Relaxed surfaces of Bi4Si3O12 (I-43d)

Miller indices refer to the conventional cell with roughly a = 10.3 Å. A slab's termination, or an adsorbate's site, needn't be the most stable one. Unless it was free, the lattice is the bulk crystal's, which may come from another functional.

A (211) slab (24 Bi, 72 O and 18 Si atoms), relaxed in r2SCAN with the first 44 atoms held:
114
Lattice="8.9299 0 0 0 14.5825 0 0 0 27.1705" pbc="T T F"
Bi 5.454 9.714 11.44
Bi 0.989 12.16 11.44
Bi 3.966 0 11.453
Bi 8.431 7.291 11.453
O 1.695 8.69 11.521
O 6.16 13.184 11.521
O 8.809 1.981 11.796
O 4.344 5.31 11.796
Bi 2.986 3.646 12.146
Bi 7.451 3.646 12.146
O 2.319 1.135 12.311
O 6.784 6.156 12.311
O 4.671 7.874 12.299
O 0.206 14 12.299
O 7.648 8.955 12.617
O 3.183 12.918 12.617
Si 0.744 0.911 12.672
Si 5.209 6.38 12.672
O 3.549 10.354 13.093
O 8.013 11.52 13.093
O 5.037 0.529 13.272
O 0.572 6.762 13.272
Bi 2.477 8.514 13.544
Bi 6.942 13.36 13.544
Si 8.186 10.025 13.724
Si 3.721 11.848 13.724
O 4.344 3.117 13.762
O 8.809 4.174 13.762
O 0.831 9.825 14.098
O 5.296 12.049 14.098
O 6.784 2.247 14.237
O 2.319 5.044 14.237
O 0.572 1.112 14.282
Si 5.209 1.823 14.25
Si 0.744 5.468 14.25
O 5.037 6.18 14.282
O 7.321 9.802 15.089
O 2.856 12.072 15.089
Bi 8.431 2.423 15.649
Bi 3.966 4.869 15.649
Bi 2.477 0 15.663
O 4.671 1.399 15.731
O 0.206 5.893 15.731
Bi 6.942 7.291 15.663
Bi 1.385 6.867 7.363
O 3.157 5.734 7.453
O 1.017 12.643 7.708
Bi 2.594 2.514 7.769
O 6.185 9.867 7.767
O 5.982 7.145 7.857
O 1.827 0.567 8.109
O 8.376 8.535 8.149
Bi 4.275 10.951 8.146
O 3.627 13.041 8.146
Bi 8.684 10.956 8.153
O 0.342 5.486 8.432
Si 6.762 8.456 8.394
Si 2.129 13.564 8.444
O 4.422 1.867 8.498
O 8.91 2.867 8.554
Bi 4.488 6.153 9.041
O 6.852 13.999 9.034
O 5.395 4.258 9.107
O 2.175 7.844 9.051
Si 0.55 4.175 9.355
O 2.143 3.716 9.545
O 1.349 10.4 9.493
Bi 8.358 1.018 9.571
Si 5.216 2.744 9.619
O 5.519 11.659 9.638
Si 2.196 9.112 10.032
O 3.745 9.691 10.011
Si 6.642 12.774 10.024
O 6.673 2.15 10.054
O 6.542 8.48 10.061
O 8.075 11.897 10.094
O 1.894 13.519 10.095
O 8.853 4.595 10.804
O 4.398 2.497 11.024
O 7.235 12.555 15.978
Bi 5.801 10.833 16.127
O 2.818 9.279 16.215
O 5.231 8.525 16.264
O 0.79 13.355 16.312
O 3.148 6.704 16.4
Bi 1.507 10.937 16.401
O 7.634 0.538 16.55
O 2.044 3.948 16.621
O 5.99 5.831 16.826
Si 8.174 13.604 16.821
Si 3.759 8.11 16.883
O 1.532 1.439 16.961
O 8.027 8.159 17.366
O 6.337 3.325 17.467
O 3.664 14.034 17.466
Bi 5.361 1.462 17.772
Si 2.118 2.751 17.774
Bi 0.974 5.477 17.857
Si 6.455 4.86 18.049
O 2.849 11.521 18.038
O 6.536 10.335 18.151
O 3.625 2.469 18.285
Si 3.865 12.688 18.269
O 8.109 13.165 18.397
O 7.948 5.181 18.488
O 3.85 8.105 18.511
Si 7.555 9.034 18.615
O 1.16 3.455 18.854
O 5.125 12.593 19.175
O 5.402 5.228 19.252
O 8.647 10.014 19.33
Bi 7.283 11.743 19.63
O 6.712 8.173 19.714
Bi 4.949 7.13 19.984

A (100) slab (16 Bi, 48 O and 12 Si atoms), relaxed in r2SCAN with the first 40 atoms held:
76
Lattice="10.3114 0 0 0 10.3114 0 0 0 28.1976" pbc="T T F"
Si 2.578 6.445 11.521
Si 7.734 9.022 11.521
O 6.371 1.963 11.912
O 3.941 3.193 11.912
O 3.793 7.343 12.136
O 6.519 8.124 12.136
Bi 6.02 6.02 12.386
Bi 4.291 9.447 12.386
O 1.963 5.546 12.736
O 8.349 9.921 12.736
Si 5.156 2.578 12.81
O 8.124 5.771 12.884
O 2.187 9.696 12.884
Bi 8.598 1.713 13.234
Bi 1.713 3.443 13.234
O 0.391 1.215 13.484
O 9.921 3.941 13.484
O 4.541 1.363 13.708
O 5.771 3.793 13.708
Si 1.289 0 14.099
Si 9.022 5.156 14.099
O 5.771 6.519 14.49
O 4.541 8.948 14.49
O 9.921 6.371 14.714
O 0.391 9.097 14.714
Bi 1.713 6.869 14.964
Bi 8.598 8.598 14.964
O 2.187 0.615 15.314
O 8.124 4.541 15.314
Si 5.156 7.734 15.388
O 8.349 0.391 15.462
O 1.963 4.765 15.462
Bi 4.291 0.865 15.812
Bi 6.02 4.291 15.812
O 6.519 2.187 16.062
O 3.793 2.969 16.062
O 3.941 7.118 16.286
O 6.371 8.349 16.286
Si 7.734 1.289 16.677
Si 2.578 3.867 16.677
O 3.185 1.098 7.456
O 5.834 0.385 8.151
Bi 1.686 10.209 8.416
Si 4.362 0.831 8.555
O 0.655 1.711 8.945
O 4.774 2.222 9.415
O 3.462 10.199 9.615
Bi 6.945 1.54 9.7
Bi 3.04 3.464 9.922
Si 0.322 1.533 10.537
O 3.336 5.463 10.46
O 6.945 9.977 10.487
O 0.684 10.234 10.635
O 1.526 7.321 10.66
O 8.843 8.157 10.748
O 9.158 1.845 11.108
O 1.353 2.641 11.22
Bi 0.29 8.488 11.826
Bi 10.021 3.332 16.372
O 8.958 7.797 16.978
O 1.154 7.001 17.089
O 1.468 3.001 17.449
O 8.785 2.165 17.537
O 9.627 5.079 17.563
O 6.976 0.308 17.737
O 3.366 4.821 17.71
Si 9.989 6.689 17.66
Bi 7.272 8.619 18.276
Bi 3.367 6.696 18.497
O 6.85 5.043 18.583
O 5.538 7.378 18.783
O 9.657 6.867 19.253
Si 5.949 5.986 19.643
Bi 8.625 5.054 19.781
O 4.477 5.541 20.047
O 7.127 6.254 20.742
